Relaxed surfaces of Ni5Zn3Ga2 (C2/m)

Miller indices refer to the conventional cell with roughly a = 7.5 Å, b = 3.8 Å, c = 8.3 Å, beta = 98.2°. A slab's termination, or an adsorbate's site, needn't be the most stable one. Unless it was free, the lattice is the bulk crystal's, which may come from another functional.

A (31-1) slab with CO added as an adsorbate (CGa10Ni25OZn15), relaxed in r2SCAN with the first 30 atoms held:
52
Lattice="6.8352 0 0 3.0193 8.2859 0 0 0 22.2604" pbc="T T F"
Zn 1.986 0.33 5.601
Ga 6.689 1.993 5.617
Zn 4.555 3.661 5.566
Ga 2.417 5.32 5.6
Zn 7.103 6.99 5.582
Ni 4.354 1.189 5.887
Ni 2.183 2.849 5.88
Ni 6.921 4.47 5.875
Ni 4.746 6.126 5.883
Ni 9.466 7.793 5.85
Ni 1.077 1.402 7.799
Ga 3.44 2.219 7.835
Ni 5.772 3.028 7.792
Ni 3.647 4.686 7.793
Ga 6.009 5.537 7.824
Ni 8.344 6.335 7.772
Zn 3.871 7.23 7.838
Ni 6.218 8.003 7.758
Zn 5.572 0.533 7.857
Zn 8.139 3.884 7.863
Ni 0 0 9.88
Zn 2.362 0.789 9.888
Ni 4.709 1.685 9.89
Ga 7.065 2.48 9.893
Ni 2.579 3.296 9.878
Zn 4.927 4.143 9.88
Ni 7.275 4.99 9.882
Ga 2.79 5.806 9.867
Ni 5.145 6.601 9.871
Zn 7.493 7.497 9.872
Zn 6.016 1.069 11.916
Ga 3.845 2.767 11.933
Zn 1.706 4.435 11.915
Ga 6.427 6.089 11.909
Zn 4.318 7.754 11.928
Ni 3.66 0.292 11.997
Ni 1.528 1.972 11.98
Ni 6.214 3.627 11.962
Ni 4.101 5.275 11.959
Ni 8.783 6.892 11.954
Ni 0.43 0.47 13.919
Ni 5.109 2.141 13.86
Ni 2.867 3.815 13.89
Ni 7.588 5.482 14.001
Ni 5.57 7.031 13.994
Ga 7.42 2.935 14.142
Zn 5.196 4.522 14.139
Ga 3.151 6.278 14.123
Zn 7.943 8.025 14.114
Zn 2.759 1.292 14.166
C 6.554 6.259 15.397
O 6.576 6.252 16.568

A (31-1) slab with CO added as an adsorbate (CGa10Ni25OZn15), relaxed in r2SCAN with the first 30 atoms held:
52
Lattice="6.8352 0 0 3.0193 8.2859 0 0 0 22.2604" pbc="T T F"
Zn 1.986 0.33 5.601
Ga 6.689 1.993 5.617
Zn 4.555 3.661 5.566
Ga 2.417 5.32 5.6
Zn 7.103 6.99 5.582
Ni 4.354 1.189 5.887
Ni 2.183 2.849 5.88
Ni 6.921 4.47 5.875
Ni 4.746 6.126 5.883
Ni 9.466 7.793 5.85
Ni 1.077 1.402 7.799
Ga 3.44 2.219 7.835
Ni 5.772 3.028 7.792
Ni 3.647 4.686 7.793
Ga 6.009 5.537 7.824
Ni 8.344 6.335 7.772
Zn 3.871 7.23 7.838
Ni 6.218 8.003 7.758
Zn 5.572 0.533 7.857
Zn 8.139 3.884 7.863
Ni 0 0 9.88
Zn 2.362 0.789 9.888
Ni 4.709 1.685 9.89
Ga 7.065 2.48 9.893
Ni 2.579 3.296 9.878
Zn 4.927 4.143 9.88
Ni 7.275 4.99 9.882
Ga 2.79 5.806 9.867
Ni 5.145 6.601 9.871
Zn 7.493 7.497 9.872
Zn 1.735 4.423 11.887
Ga 6.436 6.086 11.918
Ni 8.803 6.907 11.937
Zn 4.297 7.771 11.893
Ni 3.661 0.314 11.984
Zn 5.99 1.091 11.956
Ni 1.532 1.97 11.965
Ga 3.873 2.766 11.954
Ni 6.212 3.599 11.992
Ni 4.102 5.277 11.962
Ni 0.439 0.524 13.908
Ni 2.977 3.885 13.881
Ni 7.726 5.477 13.873
Ni 5.53 7.149 13.861
Zn 2.752 1.313 14.113
Ni 5.16 2.237 14.052
Ga 7.527 3.033 14.113
Ga 3.205 6.342 14.141
Zn 7.899 7.949 14.098
Zn 5.359 4.726 14.161
C 4.952 2.207 15.78
O 4.847 2.193 16.923

A (113) slab with CO added as an adsorbate (CGa20Ni50OZn30), relaxed in r2SCAN with the first 60 atoms held:
102
Lattice="8.3932 0 0 -0.0075 13.4944 0 0 0 22.2987" pbc="T T F"
Zn 3.22 1.342 5.586
Zn 7.417 1.342 5.586
Ga 3.208 4.045 5.619
Ga 7.405 4.045 5.619
Zn 3.204 6.762 5.645
Zn 7.401 6.762 5.645
Zn 3.213 9.432 5.585
Zn 7.409 9.432 5.585
Ga 3.214 12.137 5.63
Ga 7.411 12.137 5.63
Ni 1.118 2.717 5.897
Ni 5.314 2.717 5.897
Ni 1.102 5.342 5.871
Ni 5.298 5.342 5.871
Ni 1.107 8.119 5.908
Ni 5.304 8.119 5.908
Ni 1.114 10.815 5.894
Ni 5.31 10.815 5.894
Ni 1.112 13.469 5.897
Ni 5.308 13.469 5.897
Ni 3.473 0 7.813
Ni 7.67 0 7.813
Ga 1.392 1.353 7.848
Ga 5.589 1.353 7.848
Ni 3.466 2.679 7.782
Ni 7.662 2.679 7.782
Ni 3.479 5.397 7.798
Ni 7.676 5.397 7.798
Zn 1.401 6.713 7.83
Zn 5.597 6.713 7.83
Ni 3.475 8.102 7.811
Ni 7.672 8.102 7.811
Ni 3.467 10.794 7.814
Ni 7.664 10.794 7.814
Zn 1.396 4.063 7.894
Zn 5.593 4.063 7.894
Ga 1.398 9.451 7.854
Ga 5.594 9.451 7.854
Zn 1.388 12.139 7.877
Zn 5.584 12.139 7.877
Zn 3.834 1.371 9.928
Zn 8.031 1.371 9.928
Ni 1.734 2.697 9.899
Ni 5.931 2.697 9.899
Zn 3.831 4.024 9.871
Zn 8.027 4.024 9.871
Ni 1.739 5.402 9.919
Ni 5.936 5.402 9.919
Ga 3.836 6.737 9.886
Ga 8.032 6.737 9.886
Ni 1.728 8.094 9.879
Ni 5.925 8.094 9.879
Zn 3.829 9.444 9.899
Zn 8.025 9.444 9.899
Ni 1.732 10.795 9.92
Ni 5.929 10.795 9.92
Ga 3.822 12.152 9.913
Ga 8.018 12.152 9.913
Ni 1.722 13.487 9.88
Ni 5.918 13.487 9.88
Zn 2.077 1.343 11.892
Zn 6.286 1.313 11.929
Ga 2.08 4.048 11.947
Zn 2.079 6.749 11.923
Zn 6.272 6.754 11.92
Ga 2.065 9.426 11.925
Ni 4.203 0.006 11.995
Ni 0.007 2.722 12.013
Ni 4.211 2.718 12.012
Ga 6.278 4.036 11.952
Ni 4.199 5.394 11.985
Ni 8.389 5.396 11.984
Ni 4.203 8.097 11.979
Ni 8.387 8.087 11.974
Ga 6.279 9.457 11.981
Ni 4.206 10.778 11.985
Ni 8.381 10.79 11.996
Zn 2.081 12.171 11.975
Zn 6.268 12.179 11.959
Ni -0.005 13.489 12.007
Ni 2.345 0.108 13.918
Ni 2.34 2.695 13.896
Ni 6.538 2.656 13.912
Ni 2.344 5.417 13.904
Ni 6.539 5.42 13.898
Ni 2.34 8.079 13.901
Ni 6.534 8.072 13.912
Ni 2.332 10.699 13.88
Ni 6.535 10.908 14.021
Zn 0.369 12.128 14.125
Zn 4.285 12.127 14.104
Ni 6.538 13.452 14.054
Ga 0.243 1.37 14.179
Ga 4.437 1.373 14.177
Zn 0.238 4.059 14.217
Zn 4.44 4.057 14.22
Ga 0.246 6.749 14.168
Ga 4.43 6.749 14.17
Zn 0.213 9.443 14.215
Zn 4.45 9.444 14.213
C 6.498 12.154 15.433
O 6.494 12.155 16.604

A (113) slab with CO added as an adsorbate (CGa20Ni50OZn30), relaxed in r2SCAN with the first 60 atoms held:
102
Lattice="8.3932 0 0 -0.0075 13.4944 0 0 0 22.2987" pbc="T T F"
Zn 3.22 1.342 5.586
Zn 7.417 1.342 5.586
Ga 3.208 4.045 5.619
Ga 7.405 4.045 5.619
Zn 3.204 6.762 5.645
Zn 7.401 6.762 5.645
Zn 3.213 9.432 5.585
Zn 7.409 9.432 5.585
Ga 3.214 12.137 5.63
Ga 7.411 12.137 5.63
Ni 1.118 2.717 5.897
Ni 5.314 2.717 5.897
Ni 1.102 5.342 5.871
Ni 5.298 5.342 5.871
Ni 1.107 8.119 5.908
Ni 5.304 8.119 5.908
Ni 1.114 10.815 5.894
Ni 5.31 10.815 5.894
Ni 1.112 13.469 5.897
Ni 5.308 13.469 5.897
Ni 3.473 0 7.813
Ni 7.67 0 7.813
Ga 1.392 1.353 7.848
Ga 5.589 1.353 7.848
Ni 3.466 2.679 7.782
Ni 7.662 2.679 7.782
Ni 3.479 5.397 7.798
Ni 7.676 5.397 7.798
Zn 1.401 6.713 7.83
Zn 5.597 6.713 7.83
Ni 3.475 8.102 7.811
Ni 7.672 8.102 7.811
Ni 3.467 10.794 7.814
Ni 7.664 10.794 7.814
Zn 1.396 4.063 7.894
Zn 5.593 4.063 7.894
Ga 1.398 9.451 7.854
Ga 5.594 9.451 7.854
Zn 1.388 12.139 7.877
Zn 5.584 12.139 7.877
Zn 3.834 1.371 9.928
Zn 8.031 1.371 9.928
Ni 1.734 2.697 9.899
Ni 5.931 2.697 9.899
Zn 3.831 4.024 9.871
Zn 8.027 4.024 9.871
Ni 1.739 5.402 9.919
Ni 5.936 5.402 9.919
Ga 3.836 6.737 9.886
Ga 8.032 6.737 9.886
Ni 1.728 8.094 9.879
Ni 5.925 8.094 9.879
Zn 3.829 9.444 9.899
Zn 8.025 9.444 9.899
Ni 1.732 10.795 9.92
Ni 5.929 10.795 9.92
Ga 3.822 12.152 9.913
Ga 8.018 12.152 9.913
Ni 1.722 13.487 9.88
Ni 5.918 13.487 9.88
Zn 2.085 1.336 11.901
Zn 6.278 1.337 11.902
Ga 2.083 4.042 11.948
Ga 6.28 4.043 11.947
Zn 2.083 6.744 11.916
Zn 6.281 6.746 11.922
Ga 6.276 9.43 11.936
Ni 0.01 0.006 11.986
Ni 4.197 -0.001 11.995
Ni 0.012 2.719 12.011
Ni 4.21 2.72 12.013
Ni 0.004 5.393 11.98
Ni 4.202 5.392 11.98
Ni 0.015 8.09 11.973
Ni 4.2 8.089 11.977
Ga 2.087 9.449 11.977
Ni 0.02 10.782 11.993
Ni 4.188 10.784 12.011
Zn 2.08 12.165 11.998
Zn 6.276 12.179 11.965
Ni 2.382 0.086 13.93
Ni 6.578 0.076 13.926
Ni 2.367 2.684 13.901
Ni 6.563 2.689 13.898
Ni 2.367 5.414 13.902
Ni 6.563 5.409 13.901
Ni 2.366 8.04 13.899
Ni 6.563 8.058 13.904
Ni 6.563 10.761 13.876
Ni 2.392 10.8 14.063
Zn 0.211 12.158 14.106
Zn 4.52 12.158 14.126
Ga 0.27 1.373 14.183
Ga 4.476 1.371 14.182
Zn 0.264 4.053 14.221
Zn 4.461 4.053 14.222
Ga 0.259 6.732 14.172
Ga 4.467 6.732 14.171
Zn 0.229 9.427 14.166
Zn 4.495 9.427 14.185
C 2.33 10.914 15.796
O 2.295 10.973 16.942
